Relaxed structures from a DFT study of interstitial H in amorphous Ga-Zn oxide (Ga:Zn = 5:1)

They can include metastable forms and reference structures, such as a clean host or a free molecule. Learned potentials proposed many of the starting structures, and made any amorphous part.

A periodic cell (Ga60HO102Zn12, charge +1), relaxed in HSE06:
175
Lattice="12.8269 0 0 0 12.8269 0 0 0 12.8269" pbc="T T T"
O 8.598 0.813 0.072
O 5.496 6.035 0.063
O 8.248 4.977 0.181
Ga 1.551 4.037 0.288
O 2.425 8.683 0.263
Ga 4.998 12.704 0.284
Ga 6.391 4.497 0.461
Ga 8.436 9.167 0.571
O 6.664 2.704 0.745
O 10.274 8.815 0.672
Ga 3.834 9.763 0.81
Ga 1.237 11.724 0.831
O 11.181 1.133 0.881
O 12.482 4.841 0.904
O 12.815 10.31 0.861
O 12.745 7.625 1.131
O 2.204 5.505 1.346
Ga 5.786 7.516 1.315
Ga 10.988 10.432 1.334
O 3.691 0.665 1.367
Ga 0.163 1.779 1.387
Ga 3.537 2.444 1.48
Ga 1.187 9.011 1.596
O 6.28 12.455 1.56
O 2.404 10.72 1.813
O 9.177 10.785 1.807
O 7.433 8.241 1.864
O 1.779 2.895 1.961
Ga 8.662 4.844 2.013
Ga 0.659 6.247 2.048
Zn 7.095 1.295 2.069
O 0.793 0.161 2.15
Ga 11.383 4.379 2.348
O 10.1 5.925 2.327
O 4.908 9.512 2.299
O 9.678 3.382 2.436
O 4.505 3.787 2.376
O 6.91 4.982 2.413
Ga 10.384 1.609 2.466
Ga 3.561 5.435 2.546
O 4.736 6.79 2.638
O 12.065 2.697 2.763
Zn 5.646 11.228 2.909
O 1.6 7.76 3.014
O 8.793 0.757 3.091
O 11.642 10.676 3.151
Ga 8.802 11.734 3.315
O 12.445 5.555 3.474
Ga 12.602 12.186 3.532
Zn 2.807 12.78 3.515
Ga 5.948 3.906 3.595
Ga 7.719 8.904 3.583
O 6.867 2.354 3.707
O 11.306 0.601 3.832
Ga 10.681 6.899 3.768
Zn 4.593 8.38 3.801
O 7.321 10.73 3.865
Zn 1.84 3.331 3.963
O 9.447 8.373 3.985
O 2.854 5.086 4.243
O 11.934 8.179 4.176
O 4.324 11.79 4.186
O 2.967 1.788 4.366
Ga 10.768 9.659 4.53
O 6.415 8.22 4.647
Ga 0.833 7.743 4.682
O 1.137 12.162 4.733
Ga 8.316 1.88 4.813
O 9.654 11.144 4.857
Ga 11.845 1.995 4.955
O 0.27 3.341 5.114
O 5.492 4.723 5.227
O 10.578 5.717 5.243
O 3.648 7.687 5.292
O 10.085 2.574 5.364
Ga 3.935 5.853 5.533
Ga 12.376 4.998 5.573
O 1.374 9.132 5.822
O 8.248 0.332 5.853
Ga 4.866 11.785 5.899
O 0.666 6.418 5.981
Ga 3.487 1.703 6.09
Ga 8.231 11.151 6.12
O 7.528 2.888 6.233
O 4.989 0.728 6.44
O 12.037 0.776 6.401
O 7.595 6.226 6.375
Ga 6.955 7.994 6.36
O 11.22 9.583 6.388
Ga 3.134 8.982 6.525
Ga 0.809 12.706 6.458
Ga 6.834 4.507 6.621
Ga 9.419 5.974 6.617
O 8.394 9.136 6.597
O 6.467 11.176 6.683
Zn 10.226 0.173 6.853
O 4.005 10.503 6.904
Zn 6.806 1.179 7.006
Ga 0.1 9.698 7.014
O 2.217 0.788 7.129
Ga 10.099 3.105 7.168
O 11.76 4.084 7.247
O 3.24 3.03 7.376
O 4.108 5.9 7.374
Ga 9.947 8.827 7.545
O 5.696 8.431 7.613
O 9.334 11.478 7.618
O 9.079 4.51 7.69
O 0.744 11.285 7.651
Zn 1.169 7.086 7.806
O 10.112 7.04 7.904
O 2.845 8.104 8.111
O 9.895 1.615 8.187
Ga 4.179 4.298 8.233
Ga 5.76 10.287 8.191
O 6.062 4.218 8.306
O 12.806 8.576 8.439
Ga 2.362 1.758 8.739
Ga 4.498 7.475 8.681
Ga 12.727 4.13 8.824
O 1.156 5.476 8.792
O 7.015 0.951 8.872
Zn 9.92 5.462 9.253
O 10.084 9.431 9.319
O 7.264 10.054 9.32
Ga 8.861 10.887 9.269
O 4.836 11.481 9.338
Ga 8.707 1.132 9.487
O 0.908 2.739 9.503
Ga 1.176 11.456 9.481
Zn 5.386 0.444 9.741
O 1.504 0.378 9.783
O 3.922 1.763 9.797
Ga 11.842 9.252 9.844
Ga 6.585 4.959 9.937
O 3.546 4.396 9.965
O 11.432 4.588 10.033
O 5.445 6.434 9.962
O 12.286 11.036 10.084
O 8.261 5.597 10.241
O 4.864 8.876 10.211
Ga 2.105 5.488 10.348
O 2.205 10.236 10.36
O 9.035 12.306 10.41
Ga 4.002 10.486 10.607
Ga 0.495 1.487 10.947
O 8.687 2.308 10.904
O 2.896 7.039 10.873
O 11.466 1.009 10.952
Zn 6.796 9.202 11
Ga 4.268 3.048 11.059
O 6.051 3.7 11.242
O 12.523 8.344 11.241
Zn 1.67 8.547 11.318
Ga 4.646 7.203 11.507
Ga 11.838 12.086 11.524
O 0.91 4.978 11.609
O 5.731 0.846 11.695
Ga 11.823 4.831 11.863
Ga 8.733 6.338 11.851
Ga 7.206 1.946 11.98
O 10.612 6.331 11.967
O 7.96 7.937 12.008
Ga 10.193 1.733 12.162
O 0.681 12.568 12.163
O 7.68 10.483 12.324
Ga 8.77 11.914 12.302
O 4.232 11.148 12.37
O 0.597 2.463 12.52
O 10.504 3.557 12.47
H 9.63 3.993 12.46
O 10.552 11.383 12.541
O 3.356 3.289 12.628
Ga 11.506 7.779 12.664
O 5.13 8.52 12.732

A periodic cell (Ga60HO102Zn12, charge -1), relaxed in r2SCAN:
175
Lattice="12.8269 0 0 0 12.8269 0 0 0 12.8269" pbc="T T T"
O 5.378 6.141 0.138
Ga 5.085 12.809 0.204
Ga 1.529 4.06 0.27
O 8.005 5.156 0.275
O 2.345 8.919 0.449
Ga 8.423 9.061 0.41
Ga 1.259 11.822 0.743
O 6.639 2.832 0.758
Ga 6.181 4.646 0.85
O 10.245 8.884 0.751
Ga 3.834 9.971 0.795
O 0.019 10.426 0.787
O 11.181 1.048 0.889
O 12.473 4.851 0.987
Ga 10.997 10.569 1.232
O 2.193 5.519 1.274
Ga 5.674 7.697 1.347
O 12.719 7.669 1.279
O 3.986 0.936 1.39
Ga 0.153 1.778 1.386
O 6.411 12.477 1.437
Ga 3.617 2.681 1.469
O 9.272 11.278 1.628
O 2.798 11.37 1.59
O 7.431 8.282 1.803
Ga 1.032 9.097 1.761
O 1.809 2.92 1.964
Ga 8.67 4.826 1.952
O 0.772 0.176 2.14
Zn 7.013 1.393 2.052
Ga 0.585 6.153 2.07
O 4.607 4.052 2.261
O 4.921 9.516 2.272
Ga 10.361 1.588 2.449
Ga 11.304 4.334 2.355
O 10.089 5.921 2.356
O 9.617 3.353 2.533
O 6.98 5.048 2.617
Ga 3.296 5.791 2.707
O 4.742 6.874 2.713
O 12.043 2.663 2.765
Zn 5.794 11.227 2.779
Zn 3.142 0.007 3.064
O 8.731 0.839 3.102
O 11.593 10.645 3.07
O 1.783 7.119 3.206
H 1.334 9.652 3.155
Ga 8.874 11.811 3.322
Ga 7.799 8.861 3.548
Ga 12.609 12.133 3.506
O 12.343 5.46 3.562
O 6.731 2.352 3.745
Ga 5.904 3.979 3.684
O 7.421 10.694 3.723
O 11.271 0.538 3.81
Ga 10.691 6.795 3.882
Zn 4.688 8.458 3.88
Zn 1.858 3.266 3.958
O 9.515 8.355 3.967
O 4.475 11.805 4.058
O 11.994 8.095 4.221
O 3.024 1.715 4.253
O 3 4.918 4.344
Ga 10.845 9.634 4.497
Ga 0.878 7.578 4.73
O 6.509 8.206 4.654
Ga 8.293 1.906 4.759
O 9.683 11.133 4.841
O 1.012 11.955 4.794
Ga 11.853 1.945 4.91
O 0.307 3.262 5.128
O 10.099 2.551 5.318
O 5.574 4.781 5.339
O 3.736 7.673 5.325
O 10.535 5.654 5.389
Ga 12.356 4.92 5.599
Ga 3.987 5.837 5.604
O 8.251 0.334 5.807
O 1.395 9.01 5.84
Ga 4.894 11.788 5.799
Ga 3.48 1.683 6.005
O 0.681 6.302 6.07
Ga 8.269 11.16 6.12
O 7.582 2.897 6.233
O 4.983 0.718 6.4
O 12.022 0.782 6.416
Ga 7.04 7.982 6.385
O 11.282 9.711 6.357
Ga 0.783 12.673 6.433
Ga 3.146 8.962 6.531
O 7.715 6.251 6.571
O 8.428 9.191 6.588
O 6.483 11.178 6.612
Ga 6.945 4.53 6.702
O 4.024 10.503 6.805
Zn 10.242 0.166 6.855
Zn 6.804 1.173 6.944
O 2.183 0.821 7.048
Ga 9.563 5.976 6.956
Ga 0.153 9.71 7.004
Ga 10.088 3.071 7.102
O 3.248 3.043 7.294
O 11.75 4.025 7.261
O 4.076 5.928 7.443
Ga 10.005 8.93 7.521
O 5.722 8.441 7.59
O 0.857 11.268 7.65
O 9.325 11.51 7.645
O 9.078 4.411 7.833
Zn 1.123 7.114 7.846
O 10.387 7.221 7.874
O 2.841 8.136 8.146
Ga 5.765 10.318 8.132
O 9.879 1.612 8.185
Ga 4.161 4.284 8.226
O 6.048 4.232 8.321
O 0.037 8.655 8.492
Ga 2.326 1.776 8.665
Ga 4.51 7.512 8.681
O 6.996 0.929 8.803
Ga 12.643 4.15 8.878
O 1.021 5.545 8.885
O 4.793 11.531 9.232
O 10.082 9.499 9.332
O 7.241 10.115 9.303
Ga 8.859 10.932 9.333
Ga 8.674 1.085 9.474
O 0.93 2.785 9.493
Ga 1.189 11.462 9.487
O 1.478 0.406 9.718
Zn 5.378 0.48 9.702
O 3.895 1.784 9.718
Zn 9.472 4.101 9.8
O 3.479 4.436 9.946
Ga 11.826 9.264 9.881
Ga 6.493 4.99 9.977
O 5.389 6.473 10.009
O 12.283 11.071 10.032
O 11.335 4.3 10.137
O 4.851 8.914 10.152
O 8.21 5.49 10.259
Ga 2.038 5.534 10.4
O 2.208 10.283 10.451
Ga 4.023 10.534 10.548
O 8.995 12.359 10.457
O 8.651 2.495 10.706
O 11.43 1.109 10.915
Ga 0.486 1.533 10.921
Ga 4.22 3.049 11.01
O 2.807 7.086 11.014
Zn 6.751 9.243 10.967
O 5.986 3.653 11.149
O 12.495 8.411 11.34
Ga 11.777 12.168 11.421
Zn 1.635 8.634 11.481
O 5.767 0.973 11.621
O 0.809 4.998 11.626
Ga 4.587 7.222 11.558
Ga 8.733 6.262 11.84
O 7.977 7.916 11.847
Ga 7.179 2.207 11.92
Ga 11.704 4.74 11.95
O 10.602 6.343 12.047
O 0.632 12.652 12.084
Ga 10.246 1.876 12.225
O 7.705 10.489 12.318
O 4.391 11.24 12.253
O 10.537 11.311 12.353
O 0.595 2.477 12.532
O 3.319 3.353 12.567
Ga 8.762 11.979 12.554
O 10.453 3.602 12.658
O 5.069 8.635 12.683
O 8.6 0.995 12.776
Ga 11.483 7.786 12.757

A periodic cell (Ga60HO102Zn12, charge -1), relaxed in HSE06:
175
Lattice="12.8269 0 0 0 12.8269 0 0 0 12.8269" pbc="T T T"
O 5.393 6.141 0.133
Ga 5.091 12.805 0.201
Ga 1.516 4.055 0.276
O 8.011 5.176 0.291
Ga 8.42 9.067 0.404
O 2.324 8.945 0.452
O 6.66 2.843 0.745
O 10.243 8.893 0.731
Ga 3.824 9.973 0.802
O 0.009 10.438 0.798
Ga 1.254 11.825 0.765
O 11.181 1.056 0.91
Ga 6.19 4.651 0.861
O 12.46 4.851 0.985
Ga 10.987 10.573 1.23
O 2.175 5.508 1.292
Ga 5.668 7.699 1.338
O 12.712 7.67 1.27
O 3.996 0.952 1.375
Ga 0.152 1.778 1.398
O 6.398 12.488 1.447
Ga 3.617 2.694 1.454
O 9.266 11.273 1.619
O 2.802 11.385 1.591
O 7.422 8.295 1.794
Ga 1.011 9.103 1.758
Zn 7.023 1.402 2.046
O 1.815 2.916 1.965
Ga 8.675 4.832 1.958
Ga 0.57 6.157 2.066
O 0.756 0.174 2.155
O 4.624 4.038 2.252
O 4.914 9.518 2.272
Ga 11.308 4.34 2.365
O 10.088 5.918 2.378
Ga 10.369 1.598 2.467
O 9.629 3.36 2.519
O 6.986 5.042 2.621
Ga 3.272 5.821 2.715
O 4.735 6.872 2.699
O 12.047 2.673 2.766
Zn 5.802 11.217 2.776
Zn 3.196 0.026 3.048
O 8.741 0.839 3.107
O 11.576 10.657 3.068
O 1.771 7.121 3.206
H 1.316 9.656 3.157
Ga 8.872 11.81 3.308
Ga 7.806 8.859 3.539
Ga 12.598 12.135 3.519
O 12.343 5.47 3.558
O 6.744 2.357 3.742
Ga 5.906 3.975 3.678
O 7.429 10.685 3.708
O 11.282 0.559 3.824
Ga 10.693 6.798 3.89
Zn 4.713 8.447 3.879
Zn 1.865 3.263 3.961
O 9.52 8.357 3.961
O 4.492 11.809 4.06
O 11.992 8.1 4.217
O 3.014 1.707 4.277
O 3.009 4.925 4.337
Ga 10.842 9.638 4.49
Ga 0.87 7.582 4.73
O 6.529 8.199 4.653
Ga 8.289 1.906 4.767
O 9.673 11.132 4.829
O 0.944 11.911 4.843
Ga 11.848 1.956 4.931
O 0.297 3.275 5.119
O 10.091 2.557 5.329
O 5.577 4.782 5.327
O 3.75 7.672 5.322
O 10.546 5.663 5.398
Ga 12.357 4.926 5.607
Ga 3.998 5.838 5.595
O 8.25 0.337 5.809
Ga 4.897 11.779 5.798
O 1.403 8.996 5.852
Ga 3.468 1.666 6.024
O 0.679 6.307 6.065
Ga 8.275 11.157 6.114
O 7.563 2.898 6.231
O 11.289 9.707 6.345
O 4.97 0.702 6.402
O 12.011 0.802 6.433
Ga 7.054 7.979 6.384
Ga 3.154 8.95 6.533
Ga 0.758 12.678 6.459
O 7.715 6.243 6.568
O 8.436 9.189 6.581
O 6.489 11.169 6.597
Ga 6.935 4.53 6.695
Zn 10.217 0.189 6.849
O 4.04 10.486 6.797
Zn 6.793 1.175 6.943
Ga 9.559 5.972 6.959
Ga 0.159 9.722 6.993
O 2.16 0.828 7.063
Ga 10.1 3.075 7.113
O 3.259 3.025 7.311
O 11.761 4.019 7.263
O 4.078 5.921 7.429
Ga 10.014 8.933 7.51
O 5.74 8.435 7.593
O 9.335 11.505 7.628
O 0.846 11.271 7.667
O 9.087 4.41 7.831
Zn 1.124 7.113 7.846
O 10.366 7.226 7.872
O 2.86 8.121 8.143
Ga 5.78 10.317 8.122
O 9.865 1.619 8.19
Ga 4.156 4.288 8.222
O 6.04 4.242 8.316
O 0.035 8.658 8.474
Ga 2.32 1.775 8.68
Ga 4.527 7.508 8.678
O 6.989 0.905 8.794
Ga 12.644 4.152 8.884
O 1.015 5.551 8.896
O 4.814 11.509 9.24
O 10.102 9.511 9.313
O 7.263 10.11 9.277
Ga 8.874 10.936 9.313
Ga 8.658 1.085 9.472
O 0.92 2.779 9.497
Ga 1.201 11.461 9.498
O 1.47 0.406 9.732
Zn 5.373 0.475 9.708
O 3.879 1.775 9.741
Zn 9.466 4.096 9.81
O 3.465 4.436 9.935
Ga 11.837 9.261 9.869
Ga 6.485 4.982 9.977
O 5.376 6.459 10.008
O 11.333 4.32 10.128
O 12.305 11.059 10.052
O 4.874 8.9 10.165
O 8.197 5.482 10.272
Ga 2.031 5.535 10.408
O 2.23 10.279 10.439
O 8.996 12.355 10.44
Ga 4.043 10.519 10.556
O 8.613 2.497 10.683
O 11.439 1.098 10.934
Ga 0.484 1.534 10.931
Zn 6.789 9.232 10.932
Ga 4.202 3.062 11.004
O 2.804 7.077 11.029
O 5.967 3.644 11.137
O 12.492 8.41 11.331
Ga 11.801 12.16 11.431
Zn 1.639 8.638 11.48
O 5.785 0.956 11.623
O 0.805 4.986 11.629
Ga 4.584 7.219 11.557
Ga 8.731 6.261 11.84
O 7.984 7.917 11.845
Ga 7.176 2.206 11.91
Ga 11.697 4.742 11.943
O 10.599 6.345 12.049
O 0.645 12.649 12.099
Ga 10.262 1.86 12.244
O 7.717 10.489 12.302
O 4.391 11.235 12.259
O 10.545 11.328 12.357
O 0.594 2.467 12.545
Ga 8.771 11.978 12.524
O 3.303 3.36 12.56
O 10.445 3.595 12.618
O 8.613 0.989 12.75
Ga 11.479 7.791 12.746
O 5.027 8.624 12.696

A periodic cell (Ga60HO102Zn12, charge -1), relaxed in r2SCAN:
175
Lattice="12.8269 0 0 0 12.8269 0 0 0 12.8269" pbc="T T T"
O 5.384 6.129 0.13
Ga 5.092 12.803 0.2
Ga 1.546 4.048 0.26
O 8.018 5.146 0.269
O 2.361 8.901 0.438
Ga 8.436 9.039 0.408
O 6.645 2.823 0.749
Ga 1.277 11.811 0.725
Ga 6.194 4.637 0.839
O 10.256 8.875 0.764
Ga 3.847 9.958 0.786
O 0.034 10.418 0.789
O 11.194 1.032 0.885
O 12.482 4.846 0.977
Ga 11.013 10.563 1.235
O 2.205 5.51 1.264
Ga 5.683 7.684 1.339
O 12.732 7.662 1.276
O 3.985 0.917 1.388
Ga 0.168 1.772 1.372
O 6.425 12.476 1.427
Ga 3.629 2.665 1.468
O 9.306 11.297 1.63
O 2.807 11.35 1.583
O 7.444 8.253 1.796
Ga 1.049 9.088 1.754
Zn 7.035 1.389 2.044
O 1.82 2.915 1.955
Ga 8.682 4.827 1.95
O 0.791 0.168 2.116
Ga 0.596 6.14 2.062
O 4.616 4.044 2.253
Ga 11.315 4.33 2.348
O 10.1 5.927 2.347
O 4.935 9.501 2.259
Ga 10.398 1.588 2.457
O 9.635 3.356 2.525
O 6.988 5.048 2.606
O 12.059 2.659 2.741
Ga 3.307 5.774 2.701
O 4.749 6.864 2.706
Zn 5.799 11.224 2.766
O 8.764 0.843 3.082
O 11.617 10.633 3.078
Zn 3.134 12.807 3.077
O 1.789 7.098 3.205
H 1.353 9.632 3.151
Ga 8.871 11.814 3.324
Ga 7.808 8.852 3.539
Ga 12.647 12.118 3.487
O 12.352 5.448 3.558
O 6.743 2.355 3.732
Ga 5.915 3.977 3.673
O 7.43 10.676 3.676
O 11.324 0.527 3.819
Ga 10.693 6.789 3.881
Zn 4.705 8.448 3.875
Zn 1.858 3.253 3.951
O 9.521 8.349 3.977
O 4.489 11.789 4.056
O 3.033 1.711 4.246
O 11.992 8.086 4.24
O 3.015 4.901 4.34
Ga 10.843 9.636 4.503
Ga 8.29 1.869 4.744
Ga 0.877 7.55 4.726
O 6.524 8.201 4.655
O 1.104 11.962 4.732
O 9.684 11.135 4.84
Ga 11.868 1.901 4.957
O 0.307 3.235 5.125
O 10.108 2.482 5.32
O 5.593 4.765 5.336
O 3.749 7.66 5.316
O 10.528 5.628 5.375
Ga 12.347 4.893 5.594
Ga 4.002 5.825 5.597
O 8.048 0.285 5.687
O 1.399 8.984 5.833
Ga 4.923 11.773 5.796
Ga 3.506 1.683 5.992
O 0.675 6.275 6.066
Ga 8.282 11.233 6.124
O 7.64 2.894 6.238
O 4.988 0.704 6.397
O 12.136 0.733 6.45
Ga 7.063 7.997 6.387
O 11.288 9.733 6.37
Ga 0.899 12.612 6.397
Ga 3.156 8.951 6.519
O 7.729 6.254 6.572
O 8.443 9.214 6.609
O 6.49 11.128 6.619
Ga 6.965 4.525 6.696
O 4.019 10.498 6.794
Zn 6.797 1.174 6.934
O 2.243 0.791 7.048
Ga 9.573 5.958 6.951
Ga 0.164 9.67 7.007
Ga 10.025 3.041 7.079
Zn 10.544 0.051 7.155
O 11.723 3.988 7.243
O 3.253 3.037 7.283
O 4.083 5.915 7.436
Ga 10.017 8.9 7.51
O 5.73 8.427 7.587
O 0.887 11.229 7.635
O 9.316 11.574 7.672
O 9.075 4.405 7.842
Zn 1.139 7.087 7.835
O 10.423 7.199 7.855
O 2.845 8.121 8.133
Ga 5.768 10.296 8.14
O 9.899 1.593 8.2
Ga 4.172 4.272 8.219
O 6.059 4.221 8.311
O 0.044 8.627 8.497
Ga 2.338 1.766 8.653
Ga 4.514 7.497 8.671
O 6.993 0.927 8.792
Ga 12.635 4.127 8.851
O 1.022 5.518 8.87
O 4.794 11.518 9.229
O 10.092 9.493 9.311
O 7.239 10.101 9.322
Ga 8.855 10.909 9.347
Ga 8.664 1.064 9.474
O 0.93 2.768 9.472
Ga 1.2 11.447 9.477
O 1.481 0.393 9.697
Zn 5.378 0.467 9.694
O 3.899 1.774 9.712
Zn 9.482 4.085 9.807
O 3.488 4.421 9.938
Ga 11.832 9.255 9.877
Ga 6.504 4.98 9.967
O 5.396 6.46 10.001
O 12.278 11.073 9.995
O 11.345 4.296 10.125
O 4.847 8.902 10.141
O 8.22 5.48 10.254
Ga 2.041 5.513 10.383
O 2.207 10.27 10.45
Ga 4.023 10.523 10.544
O 9.001 12.345 10.458
O 8.649 2.481 10.693
O 11.439 1.092 10.907
Ga 0.494 1.52 10.906
Ga 4.231 3.036 11.005
O 2.811 7.067 11
Zn 6.738 9.235 10.991
O 5.995 3.645 11.141
O 12.497 8.417 11.344
Ga 11.786 12.151 11.412
Ga 4.59 7.204 11.549
Zn 1.642 8.613 11.475
O 5.767 0.968 11.613
O 0.82 4.984 11.618
Ga 8.745 6.25 11.833
O 7.996 7.907 11.836
Ga 7.186 2.197 11.912
Ga 11.717 4.731 11.939
O 10.615 6.336 12.04
O 0.646 12.628 12.06
Ga 10.259 1.858 12.226
O 4.402 11.229 12.247
O 7.718 10.477 12.333
O 10.549 11.285 12.342
O 0.613 2.461 12.517
O 3.333 3.339 12.564
O 10.463 3.59 12.634
Ga 8.777 11.966 12.576
O 5.091 8.623 12.665
O 8.609 0.986 12.767
Ga 11.489 7.778 12.761

A periodic cell (Ga60HO102Zn12, charge -1), relaxed in HSE06:
175
Lattice="12.8269 0 0 0 12.8269 0 0 0 12.8269" pbc="T T T"
O 5.4 6.13 0.125
Ga 5.098 12.799 0.196
Ga 1.531 4.045 0.266
O 8.025 5.165 0.284
O 2.339 8.928 0.443
Ga 8.433 9.046 0.403
O 6.665 2.834 0.736
O 10.254 8.884 0.743
Ga 1.273 11.814 0.747
Ga 6.204 4.643 0.848
Ga 3.838 9.959 0.793
O 0.023 10.43 0.798
O 11.197 1.036 0.909
O 12.47 4.848 0.972
Ga 11.004 10.567 1.233
O 2.187 5.5 1.281
Ga 5.678 7.687 1.331
O 12.725 7.663 1.266
O 3.998 0.936 1.372
Ga 0.17 1.77 1.385
O 6.413 12.487 1.436
Ga 3.63 2.68 1.451
O 9.298 11.293 1.619
O 2.813 11.365 1.583
O 7.435 8.268 1.788
Ga 1.029 9.092 1.752
Zn 7.046 1.399 2.037
O 1.828 2.91 1.955
Ga 8.688 4.832 1.956
O 0.78 0.166 2.132
Ga 0.582 6.146 2.058
O 4.631 4.032 2.245
O 4.929 9.502 2.258
Ga 11.322 4.337 2.356
O 10.099 5.924 2.368
Ga 10.409 1.6 2.478
O 9.649 3.364 2.512
O 6.995 5.043 2.608
O 12.066 2.671 2.736
Ga 3.285 5.801 2.708
O 4.743 6.862 2.692
Zn 5.808 11.213 2.764
Zn 3.191 0.003 3.057
O 8.777 0.844 3.088
O 11.599 10.648 3.075
O 1.779 7.103 3.204
H 1.333 9.635 3.154
Ga 8.871 11.813 3.311
Ga 7.815 8.85 3.531
Ga 12.636 12.121 3.501
O 12.353 5.459 3.554
O 6.758 2.362 3.727
Ga 5.919 3.974 3.666
O 7.44 10.669 3.663
O 11.338 0.551 3.836
Ga 10.696 6.793 3.889
Zn 4.73 8.436 3.873
Zn 1.863 3.25 3.953
O 9.526 8.352 3.969
O 4.506 11.795 4.056
O 11.991 8.092 4.235
O 3.02 1.701 4.269
O 3.022 4.91 4.332
Ga 10.841 9.641 4.496
Ga 0.869 7.553 4.725
O 6.543 8.195 4.654
Ga 8.285 1.865 4.752
O 9.676 11.135 4.828
O 1.04 11.914 4.781
Ga 11.864 1.909 4.987
O 0.294 3.247 5.115
O 10.1 2.485 5.333
O 5.595 4.766 5.323
O 3.763 7.659 5.314
O 10.539 5.637 5.384
Ga 12.346 4.898 5.601
Ga 4.013 5.826 5.587
O 8.038 0.285 5.684
O 1.406 8.969 5.843
Ga 4.926 11.764 5.794
Ga 3.494 1.667 6.01
O 0.671 6.278 6.06
Ga 8.287 11.238 6.116
O 7.622 2.896 6.235
O 4.974 0.689 6.399
Ga 7.076 7.996 6.385
O 11.296 9.73 6.357
Ga 0.881 12.614 6.421
O 12.134 0.751 6.474
Ga 3.162 8.938 6.521
O 7.728 6.248 6.566
O 8.451 9.212 6.601
O 6.495 11.118 6.604
Ga 6.956 4.526 6.689
O 4.033 10.48 6.784
Zn 6.783 1.175 6.929
Ga 9.568 5.957 6.953
Ga 0.169 9.678 6.997
O 2.225 0.794 7.065
Ga 10.032 3.046 7.09
Zn 10.538 0.072 7.179
O 11.732 3.98 7.246
O 3.263 3.019 7.3
O 4.085 5.909 7.421
Ga 10.024 8.907 7.499
O 5.746 8.422 7.59
O 0.878 11.229 7.652
O 9.325 11.57 7.656
O 9.081 4.407 7.838
Zn 1.137 7.084 7.835
O 10.4 7.206 7.852
O 2.862 8.105 8.13
Ga 5.782 10.296 8.128
O 9.884 1.604 8.21
Ga 4.166 4.277 8.213
O 6.051 4.231 8.304
O 0.04 8.627 8.479
Ga 2.332 1.764 8.669
Ga 4.53 7.493 8.668
O 6.983 0.902 8.781
Ga 12.634 4.127 8.857
O 1.016 5.521 8.88
O 4.813 11.496 9.235
O 10.11 9.507 9.293
O 7.258 10.095 9.296
Ga 8.865 10.913 9.327
Ga 8.642 1.066 9.474
O 0.919 2.76 9.476
Ga 1.212 11.445 9.489
O 1.473 0.391 9.711
Zn 5.372 0.462 9.7
O 3.883 1.764 9.737
Zn 9.475 4.081 9.817
O 3.472 4.421 9.925
Ga 11.841 9.252 9.865
Ga 6.496 4.972 9.967
O 5.381 6.446 9.999
O 12.3 11.059 10.016
O 11.341 4.316 10.116
O 4.869 8.887 10.154
O 8.206 5.473 10.266
Ga 2.033 5.514 10.39
O 2.23 10.265 10.44
O 9 12.342 10.44
Ga 4.043 10.507 10.552
O 8.603 2.487 10.667
O 11.449 1.079 10.927
Ga 0.493 1.518 10.916
Ga 4.212 3.051 10.998
O 2.806 7.058 11.016
Zn 6.774 9.224 10.957
O 5.974 3.639 11.13
O 12.493 8.414 11.335
Ga 11.811 12.141 11.424
Ga 4.587 7.201 11.548
Zn 1.645 8.617 11.475
O 5.787 0.95 11.615
O 0.815 4.97 11.62
Ga 8.742 6.25 11.833
O 8.001 7.908 11.836
Ga 7.181 2.197 11.902
Ga 11.709 4.732 11.931
O 10.611 6.337 12.042
O 0.66 12.624 12.075
Ga 10.279 1.839 12.249
O 7.729 10.477 12.317
O 4.403 11.223 12.253
O 10.556 11.302 12.346
O 0.613 2.451 12.529
Ga 8.785 11.965 12.55
O 3.317 3.348 12.556
O 10.457 3.58 12.595
O 8.624 0.98 12.74
Ga 11.485 7.782 12.75
O 5.05 8.612 12.678
